Relaxed structures: Sr2AgCuO4

In Sr2AgCuO4, a fraction x of the Sr atoms was replaced by Ba. Every composition used one cell of 8 atoms with 2 of these sites, and the atoms and the lattice relaxed.

Sr2AgCuO4 (P4/mmm), relaxed in r2SCAN (VASP):
{"group": "P4/mmm", "cell": {"a": 5.75, "c": 3.399}, "sites": [["Ag", "1a", 0, 0, 0], ["Cu", "1c", 0.5, 0.5, 0], ["O", "4j", 0.2654, 0.2654, 0], ["Sr", "2e", 0, 0.5, 0.5]]}

Sr2AgCuO4 (P4/mmm), relaxed in LDA (SIESTA):
{"group": "P4/mmm", "cell": {"a": 5.663, "c": 3.311}, "sites": [["Ag", "1a", 0, 0, 0], ["Cu", "1c", 0.5, 0.5, 0], ["O", "4j", 0.2635, 0.2635, 0], ["Sr", "2e", 0, 0.5, 0.5]]}

BaSrAgCuO4 (Pmmm), relaxed in LDA (SIESTA):
{"group": "Pmmm", "cell": {"a": 3.465, "b": 5.681, "c": 5.757}, "sites": [["Ag", "1a", 0, 0, 0], ["Ba", "1f", 0.5, 0.5, 0], ["Cu", "1g", 0, 0.5, 0.5], ["O", "4u", 0, 0.2547, 0.2735], ["Sr", "1d", 0.5, 0, 0.5]]}

Ba2AgCuO4 (P4/mmm), relaxed in LDA (SIESTA):
{"group": "P4/mmm", "cell": {"a": 5.76, "c": 3.643}, "sites": [["Ag", "1a", 0, 0, 0], ["Ba", "2e", 0, 0.5, 0.5], ["Cu", "1c", 0.5, 0.5, 0], ["O", "4j", 0.2647, 0.2647, 0]]}
